Relaxed structures from a DFT study of interstitial Cu at the 90° Shockley partial in Si (Fd-3m)

They can include metastable forms and reference structures, such as a clean host or a free molecule. Learned potentials proposed many of the starting structures, and made any amorphous part.

The defect in the dipole's cell (CuSi576, charge +1), relaxed in r2SCAN:
577
Lattice="18.8433 -18.9121 -0.0004 21.0148 18.9121 -0.0003 0 0 15.3992" pbc="T T T"
Si 23.084 -12.992 0.045
Si 18.676 -12.199 0.042
Si 25.256 -12.16 0.035
Si 11.936 -9.828 0.035
Si 14.177 -9.037 0.001
Si 9.706 -5.783 0.049
Si 30.654 3.508 0.011
Si 26.253 9.063 0.001
Si 28.492 9.865 0.035
Si 15.172 12.166 0.034
Si 21.755 12.212 0.041
Si 17.347 12.992 0.045
Si 21.009 -16.151 0.106
Si 16.563 -15.344 0.096
Si 16.461 -12.984 0.051
Si 7.475 -6.649 0.054
Si 9.696 -3.368 0.069
Si 31.793 -2.965 0.107
Si 5.068 -2.746 0.112
Si 35.365 2.761 0.107
Si 8.648 2.897 0.128
Si 4.342 3.568 0.104
Si 30.733 5.891 0.05
Si 32.981 6.689 0.054
Si 23.969 13 0.051
Si 17.252 15.342 0.105
Si 23.872 15.36 0.096
Si 19.424 16.161 0.105
Si 37.954 -0.392 0.199
Si 2.483 0.404 0.198
Cu 31.612 1.431 0.228
Si 4.74 -0.391 0.264
Si 35.696 0.407 0.267
Si 9.09 0.619 0.534
Si 31.274 -0.766 0.669
Si 11.36 0.629 1.422
Si 29.001 -0.652 1.462
Si 15.743 -0.394 1.687
Si 22.411 -0.385 1.749
Si 18.005 0.396 1.749
Si 24.673 0.406 1.69
Si 26.361 -5.939 1.84
Si 26.407 -3.605 1.801
Si 13.149 -3.469 1.823
Si 19.899 -3.539 1.823
Si 28.621 -2.937 1.79
Si 15.449 -2.739 1.816
Si 22.135 -2.734 1.812
Si 18.284 2.745 1.811
Si 24.963 2.752 1.815
Si 11.776 2.91 1.782
Si 27.261 3.493 1.825
Si 13.991 3.595 1.799
Si 20.519 3.552 1.823
Si 14.053 5.934 1.839
Si 15.3 -9.827 1.932
Si 21.945 -9.846 1.917
Si 28.52 -9.8 1.862
Si 17.532 -9.048 1.918
Si 24.14 -9.043 1.905
Si 30.738 -6.792 1.859
Si 17.561 -6.686 1.874
Si 24.156 -6.701 1.863
Si 19.794 -5.898 1.864
Si 13.086 -5.849 1.88
Si 20.629 5.91 1.864
Si 27.333 5.872 1.879
Si 16.259 6.703 1.862
Si 22.861 6.703 1.874
Si 9.686 6.796 1.858
Si 16.282 9.046 1.904
Si 22.897 9.066 1.917
Si 11.904 9.804 1.863
Si 18.478 9.851 1.917
Si 25.128 9.851 1.931
Si 17.699 -16.141 2.03
Si 19.895 -15.347 2.022
Si 13.107 -12.993 1.992
Si 19.788 -12.992 1.973
Si 15.333 -12.196 1.972
Si 21.985 -12.199 1.964
Si 10.816 -9.016 1.963
Si 10.828 -6.613 1.962
Si 32.92 -5.995 1.968
Si 6.318 -5.882 1.985
Si 32.868 -3.664 2.046
Si 6.245 -3.511 2.023
Si 34.994 -2.767 2.036
Si 8.466 -2.647 2.031
Si 5.439 2.769 2.039
Si 34.227 3.551 2.033
Si 7.568 3.66 2.041
Si 7.508 5.991 1.967
Si 29.587 6.648 1.977
Si 29.609 9.051 1.964
Si 18.445 12.204 1.965
Si 25.107 12.221 1.97
Si 20.641 13.003 1.972
Si 20.537 15.358 2.023
Si 22.733 16.153 2.029
Si 1.414 -0.399 2.117
Si 39.021 0.411 2.118
Si 32.005 2.728 2.12
Si 34.631 -0.421 2.21
Si 5.806 0.423 2.213
Si 8.086 -0.31 2.394
Si 32.355 0.309 2.443
Si 12.374 -0.303 3.417
Si 28.024 0.306 3.446
Si 25.734 -0.402 3.596
Si 14.668 0.406 3.587
Si 29.645 -3.755 3.74
Si 16.551 -3.537 3.747
Si 23.195 -3.533 3.742
Si 18.812 -2.749 3.744
Si 25.416 -2.746 3.72
Si 12.025 -2.644 3.74
Si 19.081 -0.399 3.68
Si 21.336 0.41 3.681
Si 14.997 2.749 3.716
Si 28.377 2.65 3.739
Si 21.605 2.761 3.744
Si 17.219 3.54 3.739
Si 23.866 3.551 3.748
Si 10.774 3.757 3.733
Si 18.64 -9.839 3.849
Si 25.225 -9.826 3.835
Si 27.422 -9.053 3.79
Si 20.854 -9.048 3.837
Si 14.198 -6.663 3.809
Si 20.882 -6.69 3.794
Si 27.423 -6.733 3.771
Si 29.643 -6.06 3.773
Si 16.453 -5.899 3.794
Si 23.096 -5.889 3.784
Si 17.324 5.896 3.782
Si 23.968 5.914 3.794
Si 10.78 6.062 3.771
Si 12.999 6.737 3.769
Si 19.538 6.699 3.793
Si 26.222 6.682 3.811
Si 13.002 9.057 3.79
Si 19.572 9.057 3.836
Si 15.199 9.83 3.835
Si 21.785 9.852 3.847
Si 16.462 -12.984 3.904
Si 23.084 -12.992 3.895
Si 18.677 -12.198 3.893
Si 25.256 -12.159 3.886
Si 11.931 -9.841 3.887
Si 14.171 -9.043 3.852
Si 7.475 -6.648 3.905
Si 9.706 -5.782 3.9
Si 9.696 -3.367 3.919
Si 30.718 5.809 3.906
Si 32.952 6.672 3.909
Si 26.254 9.063 3.851
Si 28.491 9.867 3.888
Si 15.173 12.162 3.888
Si 21.755 12.212 3.891
Si 17.344 12.998 3.894
Si 23.969 13 3.901
Si 23.872 15.36 3.946
Si 21.009 -16.151 3.956
Si 16.569 -15.343 3.951
Si 31.77 -2.884 3.97
Si 5.068 -2.746 3.962
Si 37.949 -0.394 4.047
Si 2.483 0.404 4.048
Si 35.376 2.761 3.974
Si 8.648 2.897 3.978
Si 30.692 3.392 3.955
Si 4.342 3.568 3.953
Si 17.246 15.351 3.955
Si 19.422 16.161 3.955
Si 4.74 -0.391 4.114
Si 35.692 0.403 4.112
Si 31.318 -0.61 4.42
Si 9.091 0.619 4.384
Si 29.049 -0.623 5.294
Si 11.36 0.629 5.272
Si 15.743 -0.395 5.537
Si 24.667 0.405 5.544
Si 28.64 -2.907 5.638
Si 22.407 -0.386 5.601
Si 18.005 0.396 5.598
Si 11.776 2.91 5.632
Si 13.99 3.595 5.649
Si 28.52 -9.8 5.712
Si 30.738 -6.792 5.709
Si 17.559 -6.689 5.724
Si 24.162 -6.695 5.713
Si 13.085 -5.85 5.729
Si 19.791 -5.899 5.715
Si 26.368 -5.928 5.691
Si 26.425 -3.591 5.652
Si 13.149 -3.47 5.673
Si 19.897 -3.541 5.674
Si 15.449 -2.739 5.666
Si 22.132 -2.736 5.663
Si 18.284 2.745 5.66
Si 24.966 2.751 5.666
Si 27.266 3.486 5.676
Si 20.519 3.551 5.672
Si 14.053 5.933 5.689
Si 20.63 5.909 5.713
Si 27.336 5.867 5.73
Si 16.259 6.701 5.712
Si 22.862 6.703 5.724
Si 9.687 6.796 5.707
Si 11.904 9.804 5.712
Si 13.095 -13.011 5.838
Si 19.789 -12.991 5.824
Si 15.322 -12.204 5.821
Si 21.986 -12.197 5.814
Si 15.296 -9.834 5.782
Si 21.947 -9.844 5.767
Si 17.528 -9.052 5.768
Si 10.814 -9.019 5.813
Si 24.143 -9.039 5.755
Si 10.828 -6.615 5.812
Si 32.915 -5.983 5.813
Si 6.318 -5.882 5.835
Si 7.508 5.991 5.817
Si 29.592 6.638 5.817
Si 16.283 9.045 5.755
Si 29.61 9.042 5.812
Si 22.898 9.065 5.767
Si 18.478 9.853 5.766
Si 25.129 9.851 5.781
Si 18.443 12.207 5.813
Si 25.107 12.221 5.82
Si 20.64 13.003 5.822
Si 17.702 -16.141 5.883
Si 19.898 -15.347 5.874
Si 32.856 -3.65 5.882
Si 6.246 -3.511 5.873
Si 34.986 -2.759 5.885
Si 8.466 -2.646 5.88
Si 31.961 2.661 5.89
Si 5.439 2.769 5.889
Si 34.183 3.53 5.875
Si 7.568 3.66 5.89
Si 20.536 15.359 5.872
Si 22.733 16.153 5.878
Si 1.413 -0.399 5.966
Si 39.019 0.411 5.965
Si 34.622 -0.412 6.061
Si 5.807 0.423 6.062
Si 8.087 -0.309 6.243
Si 32.344 0.325 6.259
Si 12.374 -0.303 7.267
Si 28.038 0.316 7.281
Si 25.746 -0.398 7.442
Si 14.668 0.406 7.437
Si 19.079 -0.399 7.53
Si 21.334 0.41 7.532
Si 27.422 -9.052 7.639
Si 20.883 -6.689 7.644
Si 27.424 -6.732 7.62
Si 29.643 -6.057 7.621
Si 16.453 -5.9 7.644
Si 23.098 -5.887 7.633
Si 29.649 -3.753 7.585
Si 16.55 -3.537 7.597
Si 23.198 -3.531 7.591
Si 18.812 -2.75 7.594
Si 25.42 -2.741 7.568
Si 12.025 -2.644 7.59
Si 14.997 2.749 7.565
Si 28.395 2.657 7.59
Si 21.605 2.76 7.593
Si 17.218 3.539 7.589
Si 23.865 3.551 7.596
Si 10.773 3.757 7.583
Si 17.324 5.895 7.631
Si 23.968 5.913 7.644
Si 10.78 6.062 7.62
Si 12.999 6.738 7.619
Si 19.538 6.699 7.642
Si 13.002 9.058 7.639
Si 23.085 -12.991 7.745
Si 18.674 -12.199 7.742
Si 25.257 -12.159 7.735
Si 11.931 -9.843 7.735
Si 18.639 -9.84 7.698
Si 25.226 -9.825 7.685
Si 14.17 -9.044 7.701
Si 20.854 -9.048 7.686
Si 14.198 -6.663 7.659
Si 9.706 -5.783 7.749
Si 30.719 5.803 7.75
Si 26.222 6.68 7.659
Si 19.572 9.057 7.684
Si 26.254 9.061 7.701
Si 15.198 9.834 7.682
Si 21.786 9.852 7.696
Si 28.493 9.863 7.735
Si 15.17 12.168 7.732
Si 21.756 12.212 7.74
Si 17.343 13 7.742
Si 23.97 13 7.75
Si 21.012 -16.15 7.806
Si 16.558 -15.345 7.796
Si 16.459 -12.986 7.751
Si 7.475 -6.65 7.754
Si 9.696 -3.368 7.769
Si 31.774 -2.888 7.819
Si 5.068 -2.746 7.811
Si 35.361 2.759 7.811
Si 8.647 2.897 7.828
Si 30.723 3.387 7.769
Si 4.344 3.569 7.804
Si 32.95 6.67 7.754
Si 17.244 15.353 7.799
Si 23.873 15.36 7.795
Si 19.42 16.162 7.803
Si 37.95 -0.393 7.896
Si 2.485 0.405 7.896
Si 4.741 -0.391 7.963
Si 35.692 0.404 7.959
Si 31.329 -0.613 8.233
Si 9.09 0.62 8.234
Si 29.059 -0.621 9.129
Si 11.36 0.629 9.122
Si 15.743 -0.395 9.387
Si 22.41 -0.386 9.45
Si 18.005 0.396 9.449
Si 24.671 0.406 9.39
Si 26.368 -5.927 9.539
Si 26.428 -3.588 9.5
Si 13.148 -3.47 9.522
Si 19.898 -3.54 9.523
Si 28.643 -2.903 9.482
Si 15.448 -2.74 9.516
Si 22.134 -2.735 9.512
Si 18.283 2.745 9.51
Si 24.966 2.751 9.514
Si 11.776 2.91 9.482
Si 27.265 3.487 9.517
Si 13.991 3.595 9.498
Si 20.517 3.551 9.521
Si 14.054 5.933 9.539
Si 15.296 -9.834 9.63
Si 21.948 -9.843 9.616
Si 28.52 -9.799 9.561
Si 17.528 -9.052 9.617
Si 24.143 -9.038 9.605
Si 30.738 -6.791 9.556
Si 17.559 -6.689 9.574
Si 24.163 -6.694 9.562
Si 13.085 -5.851 9.579
Si 19.792 -5.899 9.564
Si 20.629 5.91 9.563
Si 27.336 5.867 9.579
Si 16.259 6.702 9.56
Si 22.862 6.703 9.573
Si 9.687 6.797 9.557
Si 16.282 9.046 9.602
Si 22.897 9.066 9.616
Si 11.904 9.805 9.562
Si 18.478 9.851 9.614
Si 25.128 9.851 9.629
Si 17.701 -16.14 9.726
Si 19.897 -15.346 9.721
Si 13.095 -13.012 9.683
Si 19.789 -12.991 9.672
Si 15.322 -12.205 9.669
Si 21.987 -12.197 9.663
Si 10.814 -9.019 9.66
Si 10.828 -6.615 9.661
Si 32.917 -5.985 9.662
Si 6.317 -5.882 9.683
Si 32.86 -3.653 9.727
Si 6.245 -3.51 9.723
Si 34.989 -2.762 9.734
Si 8.466 -2.646 9.73
Si 31.961 2.659 9.721
Si 5.44 2.769 9.739
Si 34.182 3.529 9.721
Si 7.568 3.661 9.741
Si 7.508 5.992 9.667
Si 29.593 6.635 9.66
Si 29.61 9.041 9.661
Si 18.445 12.205 9.658
Si 25.107 12.221 9.669
Si 20.641 13.002 9.67
Si 20.539 15.358 9.717
Si 22.735 16.153 9.727
Si 1.417 -0.399 9.814
Si 39.027 0.413 9.809
Si 34.625 -0.415 9.906
Si 5.806 0.423 9.913
Si 8.086 -0.309 10.093
Si 32.345 0.323 10.078
Si 12.374 -0.303 11.117
Si 28.039 0.31 11.122
Si 25.746 -0.399 11.289
Si 14.668 0.407 11.287
Si 29.645 -3.754 11.431
Si 16.551 -3.537 11.447
Si 23.199 -3.531 11.44
Si 18.812 -2.749 11.443
Si 25.421 -2.742 11.416
Si 12.025 -2.644 11.439
Si 19.081 -0.399 11.38
Si 21.336 0.41 11.381
Si 14.997 2.749 11.415
Si 28.38 2.652 11.434
Si 21.602 2.761 11.442
Si 17.219 3.54 11.439
Si 23.861 3.552 11.442
Si 10.774 3.757 11.432
Si 18.64 -9.839 11.547
Si 25.225 -9.826 11.534
Si 27.422 -9.052 11.488
Si 20.855 -9.047 11.536
Si 14.198 -6.663 11.508
Si 20.884 -6.689 11.493
Si 27.423 -6.732 11.468
Si 29.642 -6.059 11.469
Si 16.453 -5.899 11.493
Si 23.098 -5.887 11.482
Si 17.324 5.896 11.481
Si 23.968 5.914 11.493
Si 10.78 6.062 11.47
Si 12.999 6.738 11.468
Si 19.538 6.7 11.492
Si 26.222 6.682 11.506
Si 13.003 9.057 11.488
Si 19.572 9.058 11.534
Si 26.254 9.063 11.55
Si 15.2 9.83 11.532
Si 21.785 9.852 11.546
Si 16.565 -15.343 11.643
Si 16.462 -12.984 11.598
Si 23.084 -12.991 11.594
Si 18.676 -12.198 11.591
Si 25.257 -12.159 11.585
Si 11.931 -9.842 11.583
Si 14.171 -9.043 11.55
Si 7.475 -6.648 11.603
Si 9.706 -5.782 11.598
Si 9.696 -3.367 11.619
Si 30.704 3.385 11.59
Si 30.72 5.804 11.596
Si 32.952 6.672 11.6
Si 28.491 9.867 11.581
Si 15.173 12.163 11.578
Si 21.755 12.212 11.59
Si 17.347 12.994 11.59
Si 23.969 13 11.6
Si 17.255 15.345 11.64
Si 23.872 15.36 11.645
Si 21.009 -16.151 11.655
Si 31.771 -2.892 11.658
Si 5.068 -2.746 11.661
Si 37.963 -0.394 11.739
Si 2.483 0.404 11.747
Si 35.37 2.762 11.654
Si 8.648 2.897 11.678
Si 4.342 3.569 11.653
Si 19.427 16.16 11.651
Si 4.74 -0.391 11.814
Si 35.712 0.407 11.791
Si 31.299 -0.615 12.041
Si 9.09 0.619 12.084
Si 29.053 -0.618 12.982
Si 11.36 0.629 12.972
Si 15.743 -0.394 13.236
Si 24.674 0.405 13.239
Si 26.428 -3.588 13.35
Si 28.645 -2.903 13.331
Si 22.411 -0.386 13.3
Si 18.005 0.396 13.298
Si 11.776 2.91 13.332
Si 13.991 3.596 13.348
Si 28.52 -9.8 13.411
Si 30.738 -6.791 13.405
Si 17.56 -6.687 13.423
Si 24.163 -6.694 13.412
Si 19.793 -5.898 13.413
Si 26.369 -5.927 13.389
Si 13.086 -5.849 13.428
Si 13.149 -3.469 13.372
Si 19.898 -3.54 13.372
Si 15.449 -2.739 13.365
Si 22.134 -2.735 13.361
Si 18.283 2.745 13.36
Si 24.956 2.751 13.361
Si 27.249 3.49 13.356
Si 20.519 3.552 13.372
Si 14.053 5.934 13.389
Si 20.629 5.91 13.413
Si 27.332 5.87 13.429
Si 16.259 6.702 13.411
Si 22.861 6.703 13.423
Si 9.687 6.796 13.407
Si 11.905 9.804 13.411
Si 13.104 -13 13.527
Si 19.789 -12.991 13.522
Si 15.33 -12.198 13.518
Si 21.986 -12.197 13.513
Si 15.299 -9.829 13.479
Si 21.947 -9.843 13.466
Si 10.816 -9.017 13.508
Si 17.53 -9.049 13.467
Si 24.143 -9.038 13.454
Si 10.828 -6.613 13.511
Si 32.92 -5.992 13.509
Si 6.318 -5.882 13.534
Si 31.982 2.694 13.523
Si 7.508 5.991 13.516
Si 29.588 6.648 13.497
Si 16.282 9.046 13.453
Si 22.897 9.066 13.466
Si 29.608 9.051 13.507
Si 18.478 9.851 13.465
Si 25.128 9.851 13.479
Si 18.445 12.205 13.511
Si 25.106 12.222 13.519
Si 20.641 13.003 13.521
Si 17.699 -16.14 13.577
Si 19.896 -15.347 13.572
Si 32.875 -3.659 13.554
Si 6.245 -3.511 13.573
Si 35.01 -2.781 13.58
Si 8.466 -2.646 13.58
Si 5.439 2.769 13.588
Si 34.203 3.543 13.566
Si 7.568 3.66 13.59
Si 20.538 15.358 13.57
Si 22.734 16.153 13.578
Si 1.414 -0.399 13.666
Si 34.691 -0.435 13.746
Si 39.02 0.412 13.664
Si 32.426 0.268 13.825
Si 5.806 0.423 13.763
Si 8.086 -0.31 13.943
Si 12.374 -0.303 14.966
Si 28.051 0.314 14.98
Si 25.75 -0.396 15.141
Si 14.668 0.406 15.137
Si 19.081 -0.398 15.229
Si 21.336 0.41 15.23
Si 27.422 -9.055 15.338
Si 20.883 -6.689 15.343
Si 27.421 -6.736 15.318
Si 29.642 -6.066 15.32
Si 16.455 -5.897 15.343
Si 23.098 -5.887 15.332
Si 29.636 -3.761 15.283
Si 16.552 -3.535 15.297
Si 23.198 -3.53 15.289
Si 18.813 -2.748 15.293
Si 25.42 -2.741 15.265
Si 12.025 -2.644 15.289
Si 14.997 2.749 15.265
Si 28.359 2.67 15.277
Si 21.604 2.761 15.293
Si 17.219 3.54 15.289
Si 23.864 3.552 15.296
Si 10.773 3.757 15.282
Si 17.324 5.896 15.331
Si 23.967 5.914 15.343
Si 10.78 6.062 15.32
Si 12.999 6.738 15.318
Si 19.538 6.7 15.343
Si 13.002 9.058 15.339
Si 18.64 -9.839 15.397
Si 25.224 -9.827 15.384
Si 20.855 -9.048 15.386
Si 14.201 -6.658 15.358
Si 26.22 6.683 15.358
Si 19.572 9.058 15.385
Si 15.199 9.832 15.382
Si 21.785 9.852 15.397
